Relaxed structures: P-62m TaN(11-20) on Fm-3m TbAs(100)

2 cells of TaN(11-20) on 3 of TbAs(100), with [0001] along [001]; the film is strained by +0.2% and −2.9% in the plane and +1.5% along its normal. The learned potential PET-MAD placed the film on the substrate, for up to three pairs of terminations. DFT then relaxed up to 6 Å on each side of the interface, with the rest of the substrate held and the rest of the film rigid, and the same atoms of each slab alone.

The interface (12 As, 30 N, 30 Ta and 12 Tb atoms), relaxed in r2SCAN+rVV10:
84
Lattice="4.1182 4.1182 0 -8.2364 4.1182 0 0 0 35.84" pbc="T T F"
As -0.001 0.005 6.523
As -4.119 4.123 6.523
As -0.001 4.123 6.523
Tb -2.062 2.065 6.664
Tb 2.056 2.065 6.664
Tb -2.062 6.183 6.664
Tb 0 0.003 9.457
As -2.062 2.062 9.486
As 2.056 2.062 9.486
Tb -4.119 4.122 9.457
Tb 0 4.122 9.457
As -2.062 6.18 9.486
Tb -2.05 2.054 12.347
Tb 2.054 2.068 12.346
As 0.001 0.003 12.385
As -4.116 4.12 12.38
As 0.003 4.119 12.384
Tb -2.057 6.179 12.407
As -2.059 2.068 15.142
As -6.167 6.176 15.14
As -2.051 6.176 15.256
Tb -4.111 4.117 15.361
Tb -0.005 4.131 15.533
Tb -4.087 8.214 15.537
N -1.105 3.296 17.647
N -7.072 4.91 17.648
N 0.838 5.239 17.647
N -4.901 7.082 17.648
N -5.054 3.139 18.022
N -3.126 5.066 18.022
Ta 0.029 2.044 18.648
Ta -3.02 3.034 18.563
Ta 2.087 4.102 18.649
Ta -0.994 5.127 18.597
Ta -5.159 5.171 18.569
Ta -3.067 7.196 18.594
N -1.856 3.919 20.204
N -6.324 4.285 20.206
N 0.209 5.984 20.204
N -4.269 6.34 20.206
N 0.028 2.044 20.69
N 2.087 4.102 20.691
Ta -2.044 2.051 21.239
Ta 0.015 4.111 21.242
Ta -6.136 6.154 21.241
Ta -4.077 8.213 21.242
Ta -5.121 3.071 21.258
Ta -3.058 5.132 21.258
N -1.175 3.232 22.82
N -7.006 4.974 22.82
N 0.884 5.291 22.82
N -4.947 7.034 22.82
N -5.12 3.073 23.313
N -3.061 5.132 23.313
Ta 0.029 2.045 23.908
Ta -3.054 3.066 23.871
Ta 2.088 4.104 23.908
Ta -5.127 5.14 23.872
Ta -0.995 5.125 23.871
Ta -3.068 7.199 23.872
N -1.899 3.971 25.5
N -6.285 4.237 25.499
N 0.16 6.03 25.5
N -4.226 6.296 25.499
N 0.026 2.045 25.906
N 2.085 4.104 25.906
Ta -2.035 2.047 26.463
Ta 0.024 4.106 26.463
Ta -6.149 6.161 26.46
Ta -4.09 8.22 26.46
Ta -5.122 3.077 26.663
Ta -3.063 5.136 26.663
N -1.071 3.14 28.066
N -7.111 5.064 28.059
N 0.988 5.2 28.066
N -5.052 7.123 28.059
Ta -3.026 3.038 28.995
N -5.117 3.072 28.991
N -3.058 5.131 28.991
Ta -0.967 5.097 28.995
Ta -5.158 5.169 28.996
Ta -3.099 7.228 28.996
Ta 0.031 2.041 29.316
Ta 2.09 4.1 29.316

The strained slab of P-62m TaN(11-20) alone (30 N and 30 Ta atoms), relaxed in r2SCAN+rVV10:
60
Lattice="4.1182 4.1182 0 -8.2364 4.1182 0 0 0 25.6" pbc="T T F"
N -1.164 3.231 7
N -7.017 4.97 7.002
N 0.896 5.29 7
N -4.958 7.029 7.002
N -5.12 3.071 7.393
N -3.061 5.13 7.393
Ta 0.028 2.042 7.945
Ta -3.031 3.039 7.857
Ta 2.087 4.101 7.945
Ta -0.972 5.098 7.857
Ta -5.149 5.162 7.858
Ta -3.09 7.221 7.858
N -1.856 3.923 9.535
N -6.323 4.277 9.536
N 0.203 5.982 9.535
N -4.264 6.336 9.536
N 0.029 2.041 10.006
N 2.088 4.1 10.006
Ta -2.042 2.047 10.563
Ta -5.119 3.07 10.585
Ta 0.017 4.106 10.563
Ta -3.06 5.129 10.585
Ta -6.138 6.153 10.563
Ta -4.078 8.213 10.563
N -1.175 3.229 12.144
N -7.006 4.971 12.143
N 0.884 5.288 12.144
N -4.947 7.031 12.143
N -5.12 3.07 12.637
N -3.061 5.129 12.637
Ta 0.029 2.042 13.231
Ta -3.054 3.063 13.195
Ta 2.088 4.101 13.231
Ta -5.127 5.137 13.196
Ta -0.995 5.122 13.195
Ta -3.067 7.196 13.196
N -1.899 3.968 14.824
N -6.285 4.234 14.822
N 0.161 6.027 14.824
N -4.226 6.294 14.822
N 0.026 2.042 15.229
N 2.085 4.101 15.229
Ta -2.034 2.045 15.787
Ta 0.025 4.104 15.787
Ta -6.148 6.158 15.784
Ta -4.089 8.217 15.784
Ta -5.122 3.074 15.987
Ta -3.063 5.133 15.987
N -1.071 3.138 17.39
N -7.111 5.061 17.382
N 0.988 5.197 17.39
N -5.052 7.12 17.382
Ta -3.026 3.035 18.319
N -5.117 3.069 18.314
N -3.058 5.128 18.314
Ta -0.967 5.095 18.319
Ta -5.158 5.166 18.319
Ta -3.099 7.225 18.319
Ta 0.031 2.038 18.639
Ta 2.091 4.097 18.639
